Relaxed structures: P21/c NdS2(100) on Pm-3m SrTiO3(100)

1 cell of NdS2(100) on 2 of SrTiO3(100), with [010] along [010]; the film is strained by −2.9% and −3.3% in the plane and +2.4% along its normal. The learned potential PET-MAD placed the film on the substrate, for up to three pairs of terminations. DFT then relaxed up to 6 Å on each side of the interface, with the rest of the substrate held and the rest of the film rigid, and the same atoms of each slab alone.

The interface (12 Nd, 30 O, 24 S, 10 Sr and 10 Ti atoms), relaxed in r2SCAN+rVV10:
86
Lattice="3.902 0 0 0 7.804 0 0 0 56" pbc="T T F"
O 1.948 1.948 6.515
O 1.948 5.85 6.515
Sr 0.004 0.002 6.723
Sr 0.004 3.904 6.723
Ti 1.952 1.952 8.415
Ti 1.952 5.854 8.415
O 3.901 1.949 8.461
O 1.95 3.9 8.46
O 3.901 5.851 8.461
O 1.95 7.802 8.46
O 1.95 1.949 10.426
O 1.95 5.851 10.426
Sr 0.002 0.001 10.469
Sr 0.002 3.903 10.469
O 1.951 0 12.361
O 0 1.951 12.361
Ti 1.951 1.951 12.361
O 1.951 3.902 12.361
O 0 5.853 12.361
Ti 1.951 5.853 12.361
Sr 0 0 14.312
O 1.951 1.951 14.312
Sr 0 3.902 14.312
O 1.951 5.853 14.312
O 1.951 0 16.263
O 0 1.951 16.263
Ti 1.951 1.951 16.263
O 1.951 3.902 16.263
O 0 5.853 16.263
Ti 1.951 5.853 16.263
Sr 0 0 18.214
O 1.951 1.951 18.214
Sr 0 3.902 18.214
O 1.951 5.853 18.214
Ti 1.93 1.931 20.149
Ti 1.931 5.833 20.149
O 1.959 0.009 20.157
O 0.01 1.959 20.157
O 1.959 3.911 20.157
O 0.008 5.861 20.157
O 1.975 1.971 22.111
O 1.968 5.873 22.111
Sr 3.873 3.873 22.183
Sr 3.873 7.775 22.182
O 1.974 0.033 24.046
Ti 1.887 1.885 23.991
O 0.037 1.974 24.044
O 1.968 3.935 24.045
Ti 1.882 5.787 23.991
O 0.029 5.877 24.044
S 2.024 1.985 26.585
S 1.984 5.886 26.587
Nd 3.873 0.016 27.245
Nd 0.138 3.917 27.25
S 1.653 0.169 29.506
S 0.378 1.888 29.539
S 2.353 4.072 29.508
S 3.629 5.791 29.538
Nd 2.124 2.05 31.775
Nd 1.885 5.953 31.775
S 0.027 0.076 32.583
S 0.081 3.979 32.583
S 2.028 1.994 34.73
S 1.982 5.896 34.731
Nd 3.836 0.021 35.54
Nd 0.175 3.923 35.538
S 1.669 0.198 37.786
S 0.396 1.878 37.812
S 2.346 4.097 37.789
S 3.616 5.778 37.813
Nd 2.124 2.053 40.064
Nd 1.885 5.955 40.063
S 0.027 0.079 40.872
S 0.081 3.982 40.871
S 2.028 1.996 43.019
S 1.982 5.898 43.02
Nd 3.836 0.024 43.828
Nd 0.175 3.925 43.827
S 1.66 0.186 46.127
S 0.407 1.891 46.149
S 2.356 4.087 46.129
S 3.605 5.79 46.149
Nd 2.13 2.059 48.434
Nd 1.884 5.963 48.437
S 0.018 0.083 49.34
S 0.095 3.985 49.338

The strained slab of P21/c NdS2(100) alone (12 Nd and 24 S atoms), relaxed in r2SCAN+rVV10:
36
Lattice="3.902 0 0 0 7.804 0 0 0 38.4" pbc="T T F"
S 2.053 1.994 7.789
S 1.982 5.896 7.789
Nd 3.839 0.011 8.68
Nd 0.197 3.913 8.68
S 1.672 0.187 10.905
S 0.405 1.91 10.934
S 2.364 4.089 10.905
S 3.632 5.812 10.934
Nd 2.138 2.067 13.174
Nd 1.899 5.97 13.174
S 0.041 0.093 13.982
S 0.095 3.996 13.982
S 2.042 2.01 16.129
S 1.996 5.912 16.13
Nd 3.849 0.038 16.939
Nd 0.189 3.94 16.937
S 1.683 0.214 19.186
S 0.41 1.894 19.212
S 2.36 4.114 19.188
S 3.63 5.794 19.212
Nd 2.138 2.07 21.463
Nd 1.899 5.972 21.463
S 0.041 0.096 22.271
S 0.095 3.998 22.27
S 2.042 2.013 24.418
S 1.996 5.915 24.419
Nd 3.849 0.04 25.227
Nd 0.189 3.942 25.226
S 1.673 0.203 27.526
S 0.42 1.908 27.548
S 2.37 4.103 27.529
S 3.619 5.807 27.548
Nd 2.143 2.076 29.834
Nd 1.897 5.979 29.836
S 0.032 0.099 30.739
S 0.109 4.002 30.737

The interface (12 Nd, 30 O, 24 S, 10 Sr and 10 Ti atoms), relaxed in r2SCAN+rVV10:
86
Lattice="3.902 0 0 0 7.804 0 0 0 57.6" pbc="T T F"
O 1.989 0.035 7.2
O 0.046 1.979 7.206
O 1.989 3.937 7.2
O 0.046 5.881 7.206
Ti 1.89 1.905 7.294
Ti 1.89 5.806 7.294
Sr 3.867 3.886 9.034
Sr 3.867 7.787 9.034
O 1.97 1.957 9.135
O 1.97 5.859 9.135
O 1.979 0.001 11.085
Ti 1.908 1.948 11.102
O 0.022 1.952 11.085
O 1.979 3.902 11.085
Ti 1.908 5.85 11.102
O 0.022 5.854 11.085
Sr 0 0 13.024
O 1.951 1.951 13.024
Sr 0 3.902 13.024
O 1.951 5.853 13.024
O 1.951 0 14.975
O 0 1.951 14.975
Ti 1.951 1.951 14.975
O 1.951 3.902 14.975
O 0 5.853 14.975
Ti 1.951 5.853 14.975
Sr 0 0 16.926
O 1.951 1.951 16.926
Sr 0 3.902 16.926
O 1.951 5.853 16.926
O 1.951 0 18.877
O 0 1.951 18.877
Ti 1.951 1.951 18.877
O 1.951 3.902 18.877
O 0 5.853 18.877
Ti 1.951 5.853 18.877
Sr 0 0.001 20.775
O 1.949 1.952 20.822
Sr 0 3.902 20.776
O 1.953 5.854 20.822
O 1.951 0.002 22.761
Ti 1.95 1.952 22.822
O 3.899 1.952 22.761
O 1.951 3.904 22.761
O 0.002 5.854 22.761
Ti 1.952 5.854 22.822
Sr 3.901 0.001 24.464
Sr 0.001 3.903 24.464
O 1.942 1.954 24.761
O 1.959 5.856 24.761
S 3.877 0.017 27.292
S 0.024 3.919 27.292
Nd 1.87 1.948 27.933
Nd 2.031 5.85 27.934
S 3.548 2.096 30.201
S 2.277 3.819 30.231
S 0.353 5.998 30.202
S 1.623 7.721 30.23
Nd 3.781 0.074 32.466
Nd 0.118 3.976 32.466
S 1.923 2.002 33.274
S 1.977 5.905 33.273
S 3.878 0.017 35.422
S 0.022 3.919 35.421
Nd 1.83 1.947 36.23
Nd 2.071 5.848 36.229
S 3.565 2.123 38.477
S 2.292 3.803 38.503
S 0.34 6.023 38.48
S 1.61 7.703 38.504
Nd 3.781 0.077 40.754
Nd 0.118 3.978 40.755
S 1.923 2.005 41.563
S 1.977 5.907 41.562
S 3.878 0.02 43.711
S 0.022 3.922 43.71
Nd 1.83 1.949 44.519
Nd 2.071 5.851 44.517
S 3.556 2.112 46.818
S 2.303 3.817 46.84
S 0.35 6.012 46.82
S 1.599 7.716 46.84
Nd 3.78 0.084 49.127
Nd 0.124 3.985 49.125
S 1.914 2.008 50.031
S 1.991 5.911 50.029
